Relaxed point defects in BiAsO4 (I41/a)

Each is one defect in a periodic cell, named by the atoms that it adds and removes. Nearby atoms may have rearranged, and its site needn't be the most stable one. Unless it was free, the lattice is the bulk crystal's, which may come from another functional.

O in place of one Bi atom (As10Bi9O41, charge -1), loosely relaxed in r2SCAN:
60
Lattice="7.6436 2.5479 -5.8506 -2.5479 7.6436 -5.8506 7.6436 2.5479 5.8506" pbc="T T T"
O 6.952 10.036 -9.176
O 5.844 7.565 -8.172
Bi 7.7 6.218 -7.199
As 5.165 8.805 -7.237
O 6.286 4.571 -6.47
O 8.95 8.244 -6.401
O 6.397 9.622 -6.377
O 4.107 7.942 -6.146
O 9.089 5.658 -5.477
O 3.862 5.541 -5.334
O 1.267 7.053 -5.262
O 6.474 7.081 -5.279
O 8.896 10.796 -5.291
O 11.407 12.195 -5.33
As 4.982 6.613 -4.646
Bi 2.536 3.762 -4.367
As 10.18 6.366 -4.434
Bi 7.669 9.002 -4.404
As 10.214 11.481 -4.407
As 0.009 6.343 -4.332
Bi 2.504 8.926 -4.304
O 7.041 4.888 -3.716
O 4.389 2.53 -3.47
O 0.744 5.028 -3.517
O 10.83 5.113 -3.456
O 9.435 7.619 -3.518
O 4.295 7.656 -3.516
O 5.812 10.235 -3.484
O 10.877 10.179 -3.501
O 5.73 5.296 -3.408
O 8.024 5.288 -2.599
O 1.886 2.491 -2.42
O 3.273 5.115 -2.395
O 11.919 7.616 -2.425
O 8.408 10.192 -2.431
O 1.856 7.669 -2.314
O 6.805 7.803 -2.328
O 6.787 2.295 -2.198
Bi 10.189 3.712 -1.561
As 2.592 1.238 -1.495
Bi 5.141 3.67 -1.45
As 12.68 6.394 -1.485
Bi 10.159 8.839 -1.517
As 2.589 6.354 -1.448
As 7.451 6.538 -1.445
Bi 5.053 9.147 -1.256
O 8.908 6.994 -0.72
O 1.373 0.56 -0.566
O 3.917 1.908 -0.626
O 11.444 5.626 -0.602
O 6.35 5.653 -0.529
O 3.821 7.073 -0.53
O 6.387 3.043 0.532
O 8.843 4.546 0.506
O 6.45 8.167 0.521
O 3.882 4.498 0.6
As 7.621 3.812 1.439
Bi 5.09 6.356 1.472
O 6.888 5.041 2.358
O 5.766 2.606 3.43

O in place of one Bi atom (As10Bi9O41, charge -3), loosely relaxed in r2SCAN:
60
Lattice="7.6436 2.5479 -5.8506 -2.5479 7.6436 -5.8506 7.6436 2.5479 5.8506" pbc="T T T"
O 6.952 10.06 -9.161
O 5.872 7.579 -8.185
As 5.181 8.837 -7.278
Bi 7.743 6.249 -7.24
O 6.291 4.652 -6.452
O 8.953 8.233 -6.408
O 6.364 9.698 -6.396
O 4.063 8.025 -6.218
O 3.764 5.715 -5.36
O 9.028 5.667 -5.417
O 6.44 7.234 -5.425
O 8.966 10.676 -5.37
O 11.402 12.16 -5.363
O 1.249 7.12 -5.249
As 4.997 6.697 -4.69
As 10.247 11.361 -4.455
As 10.165 6.363 -4.421
Bi 7.692 8.985 -4.401
Bi 2.833 3.835 -4.302
As 0.031 6.365 -4.302
Bi 2.525 8.984 -4.307
O 5.243 4.199 -3.761
O 5.797 5.551 -3.606
O 4.384 7.834 -3.586
O 10.936 10.075 -3.553
O 0.793 5.068 -3.496
O 10.869 5.128 -3.459
O 9.429 7.598 -3.478
O 4.285 2.178 -3.391
O 5.897 10.268 -3.449
O 1.922 2.516 -2.389
O 11.949 7.599 -2.426
O 1.907 7.664 -2.374
O 8.366 10.103 -2.359
O 6.826 2.298 -2.301
O 3.294 5.142 -2.335
O 8.296 5.114 -2.345
O 6.909 7.667 -2.329
Bi 5.233 3.698 -1.572
Bi 10.036 3.86 -1.595
As 2.608 1.234 -1.487
As 7.639 6.394 -1.461
As 12.736 6.409 -1.465
Bi 10.136 8.84 -1.477
As 2.579 6.4 -1.444
Bi 5.158 9.07 -1.26
O 1.351 0.586 -0.574
O 3.919 1.917 -0.622
O 11.48 5.686 -0.564
O 8.921 7.12 -0.575
O 6.406 5.654 -0.533
O 3.849 7.075 -0.529
O 8.94 4.572 0.55
O 6.46 3.074 0.575
O 3.845 4.515 0.605
O 6.429 8.204 0.587
As 7.709 3.836 1.457
Bi 5.128 6.311 1.451
O 6.953 5.049 2.386
O 5.821 2.606 3.475

O in place of one Bi atom (As10Bi9O41, charge -5), loosely relaxed in r2SCAN:
60
Lattice="7.6436 2.5479 -5.8506 -2.5479 7.6436 -5.8506 7.6436 2.5479 5.8506" pbc="T T T"
O 6.881 10.094 -9.266
O 4.263 9.898 -8.311
O 5.821 7.505 -8.199
As 5.056 8.767 -7.357
Bi 7.629 6.231 -7.175
O 6.239 4.563 -6.474
O 8.798 8.262 -6.542
O 3.832 8.007 -6.423
O 6.237 9.597 -6.448
O 11.385 12.155 -5.479
O 9.003 5.738 -5.408
O 6.346 7.053 -5.36
O 3.858 5.576 -5.277
O 1.203 7.062 -5.317
O 8.928 10.737 -5.293
Bi 2.55 8.865 -4.465
Bi 7.674 8.997 -4.495
As 10.231 11.475 -4.468
Bi 2.542 3.781 -4.385
As 5.128 6.319 -4.4
As -0.042 6.357 -4.361
As 10.089 6.347 -4.269
O 9.613 8.013 -3.795
O 11.007 4.939 -3.662
O 4.405 2.552 -3.572
O 0.704 5.087 -3.504
O 5.921 5.168 -3.465
O 4.435 7.586 -3.504
O 10.95 10.241 -3.516
O 5.768 10.161 -3.436
O 9.132 5.896 -2.718
O 1.849 7.623 -2.496
O 7.088 7.663 -2.451
O 8.405 10.207 -2.469
O 1.863 2.486 -2.406
O 3.237 5.098 -2.406
O 11.876 7.492 -2.45
Bi 9.908 3.898 -1.788
Bi 5.48 3.894 -1.648
O 7.684 4.51 -1.592
As 7.66 6.28 -1.577
As 2.479 6.355 -1.557
Bi 10.087 8.819 -1.582
As 2.598 1.248 -1.49
As 12.689 6.308 -1.491
Bi 5.147 8.92 -1.334
O 6.099 6.021 -0.698
O 1.342 0.507 -0.643
O 3.902 1.898 -0.637
O 11.418 5.611 -0.604
O 3.643 7.049 -0.528
O 8.768 7.024 -0.457
O 6.42 3.101 0.523
O 3.815 4.424 0.65
O 6.326 8.24 0.59
O 8.994 4.444 0.692
Bi 4.957 6.228 1.342
As 7.654 3.78 1.492
O 6.889 5.044 2.332
O 5.819 2.547 3.444

O in place of one Bi atom (As10Bi9O41, charge +2, atomic moments summing to 0.9 μB), loosely relaxed in r2SCAN:
60
Lattice="7.6436 2.5479 -5.8506 -2.5479 7.6436 -5.8506 7.6436 2.5479 5.8506" pbc="T T T"
O 6.675 9.728 -9.066
O 5.892 7.397 -8.217
As 5.442 8.938 -7.62
Bi 7.716 6.202 -7.23
O 6.359 4.536 -6.515
O 8.984 8.126 -6.458
O 4.205 8.078 -6.396
O 6.464 9.621 -6.43
O 3.896 5.644 -5.442
O 8.951 5.603 -5.416
O 11.405 12.201 -5.357
O 8.895 10.766 -5.296
O 6.48 7.009 -5.236
As 4.795 7.038 -5.095
O 1.139 7.126 -5.13
As 10.103 6.352 -4.44
Bi 7.61 8.961 -4.374
As 10.223 11.482 -4.415
Bi 2.66 3.888 -4.315
As -0.006 6.242 -4.264
Bi 2.324 8.973 -4.246
O 4.262 7.773 -3.675
O 4.389 2.517 -3.461
O 10.701 5.089 -3.455
O 9.409 7.64 -3.53
O 10.885 10.179 -3.524
O 5.786 10.252 -3.497
O 0.785 4.971 -3.445
O 7.391 4.832 -3.333
O 6.153 5.039 -3.222
O 8.36 10.21 -2.483
O 1.861 2.545 -2.388
O 3.383 5.122 -2.445
O 11.877 7.585 -2.449
O 6.812 2.343 -2.327
O 8.16 5.414 -2.34
O 1.793 7.621 -2.347
O 6.739 7.774 -2.265
Bi 10.146 8.881 -1.624
As 2.536 1.218 -1.512
As 2.593 6.324 -1.512
As 12.675 6.421 -1.477
Bi 5.164 3.565 -1.419
Bi 4.954 9.187 -1.378
Bi 10.258 3.828 -1.288
As 7.34 6.812 -1.023
O 1.319 0.527 -0.585
O 3.872 1.88 -0.63
O 3.802 7.067 -0.578
O 8.955 7.098 -0.61
O 11.476 5.679 -0.523
O 6.344 5.575 -0.446
O 6.589 7.981 0.417
O 6.36 3.05 0.524
O 8.877 4.565 0.516
O 3.813 4.436 0.564
As 7.615 3.832 1.407
Bi 5.005 6.231 1.425
O 6.871 5.039 2.358
O 5.674 2.592 3.429

O in place of one Bi atom (As10Bi9O41, charge -2, atomic moments summing to 0.9 μB), loosely relaxed in r2SCAN:
60
Lattice="7.6436 2.5479 -5.8506 -2.5479 7.6436 -5.8506 7.6436 2.5479 5.8506" pbc="T T T"
O 6.927 10.021 -9.119
O 5.887 7.558 -8.202
O 4.245 9.904 -8.099
As 5.233 8.821 -7.296
Bi 7.742 6.232 -7.217
O 6.281 4.638 -6.461
O 8.994 8.221 -6.423
O 6.373 9.698 -6.388
O 4.146 7.97 -6.194
O 9.029 5.648 -5.416
O 3.794 5.657 -5.378
O 6.485 7.207 -5.43
O 11.395 12.179 -5.352
O 8.938 10.722 -5.317
O 1.223 7.122 -5.232
As 4.937 6.805 -4.849
As 10.165 6.353 -4.424
Bi 7.705 9.004 -4.417
As 10.23 11.414 -4.423
Bi 2.645 3.811 -4.339
As 0.012 6.359 -4.295
Bi 2.484 8.939 -4.223
O 5.549 4.369 -3.775
O 5.854 5.65 -3.618
O 4.376 7.797 -3.602
O 0.78 5.045 -3.512
O 10.849 5.114 -3.451
O 9.438 7.595 -3.486
O 10.923 10.117 -3.534
O 5.876 10.254 -3.473
O 4.324 2.332 -3.407
O 1.907 2.503 -2.402
O 3.338 5.116 -2.391
O 1.911 7.639 -2.385
O 11.927 7.596 -2.428
O 8.397 10.152 -2.407
O 8.293 5.126 -2.33
O 6.937 7.705 -2.287
Bi 10.029 3.859 -1.584
As 2.615 1.237 -1.5
As 2.614 6.364 -1.482
As 12.71 6.402 -1.465
Bi 10.126 8.791 -1.498
Bi 5.225 3.647 -1.431
As 7.619 6.398 -1.444
Bi 5.142 9.07 -1.237
O 1.368 0.572 -0.587
O 3.92 1.906 -0.61
O 11.458 5.674 -0.568
O 8.917 7.106 -0.55
O 6.391 5.649 -0.52
O 3.851 7.057 -0.54
O 6.44 3.056 0.547
O 3.858 4.483 0.602
O 8.905 4.58 0.551
O 6.41 8.206 0.592
Bi 5.101 6.33 1.447
As 7.674 3.824 1.457
O 6.923 5.036 2.379
O 5.8 2.61 3.465

O in place of one Bi atom (As10Bi9O41, charge -4, atomic moments summing to 0.9 μB), loosely relaxed in r2SCAN:
60
Lattice="7.6436 2.5479 -5.8506 -2.5479 7.6436 -5.8506 7.6436 2.5479 5.8506" pbc="T T T"
O 6.903 10.067 -9.225
O 4.258 9.904 -8.304
O 5.813 7.513 -8.192
As 5.074 8.792 -7.354
Bi 7.631 6.217 -7.19
O 6.254 4.556 -6.461
O 8.83 8.249 -6.509
O 3.861 8.042 -6.39
O 6.279 9.603 -6.444
O 9.036 5.694 -5.471
O 11.349 12.153 -5.47
O 3.833 5.602 -5.304
O 1.214 7.071 -5.296
O 6.35 7.06 -5.34
O 8.891 10.734 -5.305
Bi 2.563 8.894 -4.463
As 10.2 11.467 -4.464
Bi 2.519 3.787 -4.393
As 5.104 6.337 -4.406
As 10.137 6.324 -4.375
As -0.046 6.355 -4.363
Bi 7.65 8.968 -4.449
O 9.631 7.916 -3.746
O 4.38 2.537 -3.555
O 10.969 4.969 -3.626
O 0.7 5.069 -3.517
O 5.847 5.174 -3.457
O 4.394 7.613 -3.526
O 5.783 10.172 -3.475
O 10.908 10.213 -3.53
O 8.997 5.969 -2.776
O 8.393 10.182 -2.46
O 1.846 2.474 -2.43
O 3.226 5.092 -2.409
O 11.894 7.525 -2.433
O 1.856 7.641 -2.441
O 6.973 7.652 -2.386
O 7.789 4.548 -1.779
Bi 5.399 3.844 -1.678
Bi 10.024 3.806 -1.7
As 2.595 1.244 -1.506
As 7.644 6.313 -1.53
As 12.695 6.328 -1.488
As 2.501 6.351 -1.525
Bi 10.139 8.864 -1.517
Bi 5.122 8.984 -1.321
O 3.912 1.91 -0.672
O 1.35 0.519 -0.629
O 11.416 5.616 -0.619
O 6.213 5.861 -0.579
O 3.717 7.034 -0.552
O 8.8 7.066 -0.475
O 6.434 3.092 0.49
O 3.854 4.427 0.594
O 8.94 4.493 0.629
O 6.322 8.229 0.583
Bi 4.988 6.248 1.378
As 7.644 3.794 1.468
O 6.879 5.03 2.349
O 5.811 2.565 3.428

O in place of one As atom (As9Bi10O41, charge -1), loosely relaxed in r2SCAN:
60
Lattice="7.6436 2.5479 -5.8506 -2.5479 7.6436 -5.8506 7.6436 2.5479 5.8506" pbc="T T T"
O 6.931 10.217 -9.36
O 5.801 7.72 -8.246
Bi 7.544 6.31 -7.448
As 5.074 8.931 -7.29
O 6.309 4.558 -6.389
O 3.852 8.106 -6.418
O 6.359 9.642 -6.419
O 8.979 8.2 -6.343
O 1.201 7.078 -5.393
O 6.315 7.115 -5.33
O 8.96 10.698 -5.332
O 11.442 12.134 -5.31
O 8.924 5.601 -5.23
O 3.813 5.658 -5.236
Bi 7.721 8.861 -4.525
Bi 2.63 9.024 -4.468
Bi 7.591 3.873 -4.382
As 10.177 6.345 -4.366
As -0.003 6.402 -4.418
As 5.1 6.411 -4.373
As 10.177 11.44 -4.383
Bi 2.605 3.905 -4.276
O 5.996 10.473 -3.706
O 4.36 2.525 -3.517
O 0.752 5.209 -3.462
O 5.828 5.159 -3.49
O 9.437 7.615 -3.483
O 4.415 7.694 -3.475
O 10.936 5.132 -3.425
O 10.851 10.219 -3.421
O 1.831 2.55 -2.381
O 6.894 2.52 -2.367
O 8.338 5.083 -2.375
O 3.218 5.165 -2.419
O 8.29 10.194 -2.385
O 1.786 7.645 -2.343
O 6.918 7.586 -2.324
O 11.956 7.599 -2.349
Bi 10.253 3.816 -1.557
As 2.502 1.267 -1.471
As 12.748 6.349 -1.489
As 2.522 6.386 -1.466
Bi 10.124 8.922 -1.472
As 7.637 6.329 -1.434
Bi 5.068 8.831 -1.362
Bi 5.16 3.741 -1.295
O 1.223 0.584 -0.577
O 3.756 1.96 -0.553
O 11.527 5.603 -0.558
O 3.817 7.082 -0.609
O 6.42 5.591 -0.487
O 8.921 7.003 -0.537
O 6.166 2.957 0.395
O 3.758 4.516 0.557
O 6.378 8.183 0.567
O 8.965 4.441 0.689
O 8.041 3.799 1.398
Bi 5.213 6.279 1.561
O 6.847 5.358 2.507
O 5.877 2.577 3.457

O in place of one As atom (As9Bi10O41, charge -3), loosely relaxed in r2SCAN:
60
Lattice="7.6436 2.5479 -5.8506 -2.5479 7.6436 -5.8506 7.6436 2.5479 5.8506" pbc="T T T"
O 6.9 10.111 -9.357
O 5.811 7.697 -8.191
Bi 7.685 6.441 -7.289
As 5.095 8.962 -7.302
O 6.419 4.514 -6.465
O 8.897 8.175 -6.486
O 3.817 8.289 -6.396
O 6.302 9.699 -6.364
O 3.897 5.698 -5.397
O 8.905 5.686 -5.294
O 1.267 7.04 -5.29
O 6.353 7.125 -5.317
O 9.078 10.711 -5.342
O 11.507 12.203 -5.196
Bi 2.54 3.682 -4.455
Bi 7.681 3.763 -4.367
As 0.016 6.323 -4.385
As 5.113 6.355 -4.427
As 10.158 6.423 -4.388
As 10.236 11.456 -4.356
Bi 2.529 8.941 -4.287
Bi 7.478 9.053 -4.312
O 4.35 2.483 -3.462
O 0.67 5.03 -3.478
O 5.832 5.09 -3.54
O 10.923 5.181 -3.513
O 4.388 7.569 -3.476
O 9.476 7.625 -3.415
O 10.933 10.231 -3.399
O 5.935 9.942 -3.263
O 1.848 7.528 -2.459
O 1.787 2.538 -2.371
O 6.925 2.567 -2.369
O 6.956 7.558 -2.407
O 11.998 7.676 -2.365
O 3.317 5.088 -2.335
O 8.383 5.075 -2.336
O 8.432 10.256 -2.347
As 12.806 6.402 -1.552
Bi 5.195 8.931 -1.595
As 2.524 1.286 -1.476
As 2.559 6.345 -1.478
As 7.652 6.335 -1.456
Bi 5.034 3.832 -1.418
Bi 10.216 8.926 -1.435
Bi 10.221 3.908 -1.275
O 6.338 5.662 -0.603
O 11.576 5.716 -0.578
O 8.89 7.093 -0.561
O 1.323 0.541 -0.525
O 3.743 2.032 -0.535
O 3.752 7.083 -0.534
O 3.69 4.635 0.49
O 9.328 4.574 0.491
O 6.454 8.143 0.514
O 6.005 3.229 0.691
O 7.06 3.978 1.3
Bi 5.084 6.39 1.396
O 6.526 4.874 2.304
O 5.774 2.47 3.499

O in place of one As atom (As9Bi10O41, charge -5), loosely relaxed in r2SCAN:
60
Lattice="7.6436 2.5479 -5.8506 -2.5479 7.6436 -5.8506 7.6436 2.5479 5.8506" pbc="T T T"
O 6.919 10.224 -9.36
O 5.799 7.753 -8.217
Bi 7.593 6.382 -7.462
As 5.107 9.002 -7.301
O 6.351 4.595 -6.384
O 3.885 8.28 -6.365
O 8.877 8.267 -6.386
O 6.373 9.709 -6.415
O 3.797 5.617 -5.325
O 6.235 7.08 -5.296
O 1.274 7.205 -5.34
O 8.864 10.81 -5.31
O 11.389 12.22 -5.29
O 8.916 5.637 -5.237
Bi 2.376 3.753 -4.495
Bi 7.608 3.828 -4.425
As 5.068 6.258 -4.385
As 10.158 6.396 -4.362
As 0.076 6.473 -4.415
Bi 7.53 8.981 -4.397
As 10.152 11.475 -4.392
Bi 2.876 9.222 -4.341
O 5.394 9.396 -3.661
O 5.812 4.969 -3.575
O 4.279 2.488 -3.485
O 0.798 5.249 -3.473
O 10.996 5.193 -3.479
O 10.87 10.268 -3.451
O 9.526 7.657 -3.421
O 4.332 7.316 -3.292
O 8.407 5.143 -2.518
O 1.83 2.598 -2.371
O 6.924 2.588 -2.365
O 1.789 7.642 -2.378
O 12.067 7.632 -2.369
O 3.16 5.091 -2.341
O 7.051 7.461 -2.27
O 8.375 10.154 -2.348
As 2.476 1.255 -1.546
Bi 10.183 3.892 -1.505
As 2.483 6.384 -1.478
As 12.775 6.386 -1.452
Bi 5.249 8.573 -1.499
Bi 10.182 9.004 -1.475
Bi 4.981 3.764 -1.322
As 7.831 6.175 -1.244
O 1.237 0.522 -0.645
O 3.72 1.957 -0.608
O 6.276 5.739 -0.6
O 11.494 5.69 -0.573
O 3.71 7.11 -0.544
O 8.943 7.353 -0.543
O 8.763 5.03 -0.067
O 6.024 3.251 0.468
O 3.666 4.578 0.481
O 6.463 8.199 0.616
Bi 5.315 6.227 1.485
O 8.758 3.01 2.175
O 6.989 5.464 2.432
O 5.882 2.595 3.548

O in place of one As atom (As9Bi10O41, charge -7), loosely relaxed in r2SCAN:
60
Lattice="7.6436 2.5479 -5.8506 -2.5479 7.6436 -5.8506 7.6436 2.5479 5.8506" pbc="T T T"
O 6.928 10.267 -9.35
O 5.804 7.74 -8.259
As 5.08 8.967 -7.356
Bi 7.774 6.593 -7.308
O 8.961 8.346 -6.483
O 6.463 4.49 -6.358
O 3.883 8.187 -6.414
O 6.32 9.653 -6.41
O -1.192 8.011 -6.27
O 3.822 5.616 -5.281
O 1.405 7.158 -5.261
O 8.865 5.669 -5.21
O 6.281 7.031 -5.194
O 8.774 10.765 -5.249
O 11.302 12.25 -5.225
Bi 2.685 9.101 -4.495
Bi 7.571 3.789 -4.398
As 10.194 6.312 -4.382
As 0.072 6.533 -4.423
As 10.112 11.386 -4.374
Bi 1.968 3.682 -4.273
As 5.018 6.296 -4.315
Bi 7.55 8.736 -4.144
O 4.162 2.366 -3.467
O 5.764 4.981 -3.518
O 10.992 5.076 -3.535
O 4.409 7.674 -3.5
O 9.658 7.531 -3.353
O 10.832 10.2 -3.429
O 0.861 5.477 -3.336
O 5.996 9.813 -3.267
O 8.438 5.088 -2.526
O 3.455 5.572 -2.484
O 6.864 2.52 -2.434
O 7.025 7.331 -2.374
O 12.351 7.478 -2.42
O 1.858 7.842 -2.363
O 8.444 9.732 -2.16
O 2.128 3.463 -2.038
As 2.444 1.065 -1.694
Bi 4.51 3.682 -1.593
As 2.568 6.589 -1.469
Bi 5.314 8.763 -1.49
Bi 10.306 8.84 -1.466
Bi 10.138 3.845 -1.389
As 12.895 6.233 -1.393
As 7.798 6.106 -1.283
O 6.244 5.699 -0.666
O 3.736 1.782 -0.624
O 11.494 5.67 -0.628
O 8.867 7.285 -0.555
O 3.657 7.231 -0.363
O 8.649 4.913 -0.072
O 6.131 3.086 0.045
O 3.648 4.492 0.411
O 6.564 8.13 0.639
O 6.048 3.71 1.372
Bi 5.595 5.909 1.46
O 7.559 5.656 2.351
O 5.993 2.403 3.655

O in place of one As atom (As9Bi10O41, charge -2, atomic moments summing to 0.9 μB), loosely relaxed in r2SCAN:
60
Lattice="7.6436 2.5479 -5.8506 -2.5479 7.6436 -5.8506 7.6436 2.5479 5.8506" pbc="T T T"
O 6.898 10.115 -9.348
O 5.804 7.697 -8.18
As 5.086 8.959 -7.293
Bi 7.684 6.468 -7.232
O 6.427 4.51 -6.451
O 8.912 8.193 -6.463
O 3.806 8.282 -6.391
O 6.297 9.693 -6.349
O 3.9 5.676 -5.406
O 8.92 5.698 -5.299
O 1.27 7.05 -5.257
O 6.356 7.109 -5.297
O 9.032 10.737 -5.317
O 11.476 12.227 -5.213
Bi 2.488 3.696 -4.463
Bi 7.691 3.77 -4.373
As -0.005 6.321 -4.378
As 5.1 6.344 -4.425
As 10.181 6.411 -4.382
As 10.218 11.476 -4.361
Bi 2.481 8.867 -4.277
Bi 7.494 9.036 -4.292
O 0.655 5.033 -3.47
O 5.813 5.076 -3.525
O 10.916 5.147 -3.515
O 4.364 7.554 -3.478
O 4.341 2.494 -3.441
O 9.51 7.622 -3.412
O 10.944 10.228 -3.443
O 5.925 9.959 -3.292
O 1.782 2.539 -2.365
O 6.924 2.564 -2.372
O 8.382 5.103 -2.35
O 1.864 7.552 -2.431
O 6.937 7.567 -2.403
O 12.063 7.645 -2.379
O 3.312 5.1 -2.335
O 8.434 10.248 -2.344
Bi 5.19 8.97 -1.607
As 2.534 1.291 -1.477
Bi 5.019 3.834 -1.516
As 2.566 6.353 -1.463
As 7.65 6.35 -1.451
As 12.787 6.38 -1.489
Bi 10.243 8.915 -1.454
Bi 10.164 3.898 -1.277
O 6.355 5.648 -0.588
O 8.878 7.138 -0.561
O 1.334 0.537 -0.527
O 3.758 2.036 -0.541
O 11.547 5.696 -0.548
O 3.759 7.086 -0.503
O 9.232 4.632 0.444
O 3.734 4.611 0.505
O 6.425 8.158 0.515
O 6.127 3.201 0.674
O 7.137 3.877 1.338
Bi 5.023 6.426 1.34
O 6.661 4.849 2.168
O 5.785 2.519 3.481

O in place of one As atom (As9Bi10O41, charge -4, atomic moments summing to 0.9 μB), loosely relaxed in r2SCAN:
60
Lattice="7.6436 2.5479 -5.8506 -2.5479 7.6436 -5.8506 7.6436 2.5479 5.8506" pbc="T T T"
O 6.893 10.206 -9.368
O 5.787 7.744 -8.229
Bi 7.585 6.336 -7.492
As 5.103 8.987 -7.294
O 6.33 4.603 -6.399
O 3.896 8.242 -6.358
O 6.399 9.674 -6.426
O 8.945 8.246 -6.34
O 1.217 7.2 -5.36
O 8.933 5.622 -5.259
O 3.807 5.674 -5.316
O 6.298 7.102 -5.286
O 8.89 10.801 -5.329
O 11.425 12.189 -5.288
Bi 2.449 3.791 -4.506
Bi 7.664 8.873 -4.475
Bi 7.598 3.833 -4.42
As 5.085 6.318 -4.382
As 10.164 6.385 -4.382
As 0.036 6.452 -4.419
Bi 2.734 9.184 -4.36
As 10.156 11.486 -4.394
O 5.525 9.563 -3.721
O 5.802 5.022 -3.565
O 4.304 2.516 -3.501
O 0.758 5.215 -3.499
O 10.981 5.191 -3.475
O 9.479 7.645 -3.463
O 10.828 10.259 -3.445
O 4.38 7.439 -3.329
O 8.398 5.131 -2.486
O 1.814 2.552 -2.369
O 6.924 2.581 -2.354
O 3.179 5.108 -2.359
O 1.777 7.617 -2.371
O 11.981 7.634 -2.354
O 8.254 10.189 -2.366
O 7.038 7.43 -2.212
As 2.485 1.282 -1.459
Bi 10.163 3.893 -1.476
As 2.511 6.386 -1.485
As 12.764 6.392 -1.483
Bi 10.148 9.033 -1.464
Bi 5.265 8.588 -1.44
Bi 5.072 3.781 -1.305
As 7.837 6.155 -1.2
O 1.216 0.558 -0.593
O 3.753 1.968 -0.563
O 11.515 5.687 -0.556
O 3.765 7.11 -0.568
O 6.302 5.685 -0.533
O 8.972 7.334 -0.543
O 8.801 5.007 -0.016
O 6.051 3.174 0.479
O 3.696 4.579 0.5
O 6.427 8.177 0.593
Bi 5.261 6.229 1.543
O 8.639 3.135 1.94
O 6.911 5.38 2.475
O 5.86 2.597 3.508

O in place of one As atom (As9Bi10O41, charge -6, atomic moments summing to 0.8 μB), loosely relaxed in r2SCAN:
60
Lattice="7.6436 2.5479 -5.8506 -2.5479 7.6436 -5.8506 7.6436 2.5479 5.8506" pbc="T T T"
O 6.936 10.275 -9.349
O 5.803 7.777 -8.257
Bi 7.623 6.54 -7.321
As 5.091 8.988 -7.318
O 8.936 8.268 -6.49
O 6.436 4.505 -6.359
O 3.886 8.205 -6.4
O 6.35 9.665 -6.398
O 3.827 5.627 -5.277
O 1.375 7.203 -5.262
O 8.834 5.695 -5.193
O 6.264 7.081 -5.218
O 8.803 10.774 -5.232
O 11.319 12.238 -5.23
Bi 7.611 3.817 -4.421
As 10.199 6.323 -4.409
As 0.084 6.524 -4.399
Bi 2.684 9.091 -4.399
As 5.036 6.302 -4.333
As 10.137 11.401 -4.346
Bi 7.587 8.805 -4.131
O 10.986 5.076 -3.554
O 5.809 5.011 -3.524
O 4.209 2.376 -3.417
O 9.685 7.544 -3.363
O 4.407 7.591 -3.403
O 10.878 10.196 -3.439
O 0.857 5.45 -3.334
O 6.012 9.901 -3.273
O 8.456 5.094 -2.523
O 3.325 5.298 -2.465
O 6.879 2.558 -2.387
O 12.355 7.517 -2.414
O 1.868 7.748 -2.381
O 7.063 7.366 -2.346
O 8.472 9.818 -2.191
O 1.882 2.932 -2.049
As 2.506 1.202 -1.65
Bi 4.816 3.701 -1.566
As 2.565 6.464 -1.5
Bi 5.342 8.804 -1.511
Bi 10.317 8.872 -1.458
Bi 10.173 3.834 -1.411
As 12.869 6.246 -1.402
As 7.821 6.119 -1.286
O 6.268 5.676 -0.678
O 3.787 1.857 -0.627
O 11.473 5.688 -0.63
O 1.332 0.551 -0.526
O 3.71 7.145 -0.473
O 8.877 7.284 -0.507
O 8.678 4.89 -0.075
O 6.213 3.078 0.156
O 3.618 4.488 0.343
O 6.546 8.212 0.607
O 5.911 3.751 1.424
Bi 5.489 5.975 1.42
Bi 9.542 6.175 1.544
O 7.457 5.73 2.263
O 5.955 2.389 3.665

Bi in place of one O atom (As10Bi11O39, charge +1), loosely relaxed in r2SCAN:
60
Lattice="7.6436 2.5479 -5.8506 -2.5479 7.6436 -5.8506 7.6436 2.5479 5.8506" pbc="T T T"
O 6.811 10.14 -9.298
O 5.746 7.671 -8.282
Bi 7.573 6.416 -7.373
As 4.977 8.896 -7.368
O 8.962 8.329 -6.831
O 6.299 4.596 -6.383
O 3.78 8.156 -6.409
O 6.218 9.567 -6.408
O 3.714 5.553 -5.348
O 6.149 7.048 -5.261
O 1.167 7.14 -5.341
O 8.989 11.025 -5.267
O 11.477 12.284 -5.261
O 8.899 5.698 -5.247
Bi 9.422 8.897 -4.772
Bi 2.397 3.724 -4.431
Bi 7.639 3.905 -4.392
As 4.95 6.207 -4.375
As -0.05 6.414 -4.384
Bi 2.553 8.973 -4.426
As 10.205 11.729 -4.275
As 10.201 6.145 -4.242
Bi 6.631 8.923 -4.127
O 10.893 4.833 -3.454
O 5.802 5.055 -3.476
O 0.712 5.181 -3.496
O 4.313 2.733 -3.418
O 4.202 7.409 -3.41
O 10.805 10.443 -3.343
O 9.504 7.21 -3.111
O 3.304 5.057 -2.58
O 1.773 7.738 -2.606
O 6.812 2.543 -2.368
O 12.039 7.67 -2.372
O 8.119 10.222 -2.413
O 1.711 2.554 -2.334
O 8.294 5.001 -2.26
O 6.841 7.539 -2.307
As 2.626 6.45 -1.924
As 12.72 6.391 -1.466
As 2.459 1.295 -1.436
Bi 5.091 3.835 -1.372
Bi 10.082 3.781 -1.398
As 7.61 6.314 -1.407
Bi 5.032 8.876 -1.257
Bi 10.106 8.868 -1.312
O 3.68 7.096 -0.724
O 3.743 1.988 -0.559
O 11.424 5.67 -0.631
O 1.206 0.591 -0.502
O 6.301 5.689 -0.511
O 8.8 7.106 -0.469
O 8.793 4.55 0.488
O 6.3 3.237 0.601
O 6.336 8.198 0.57
O 3.709 4.433 0.671
Bi 5.144 6.356 1.543
As 7.611 3.841 1.628
O 6.913 5.374 2.294
O 5.866 2.627 3.475
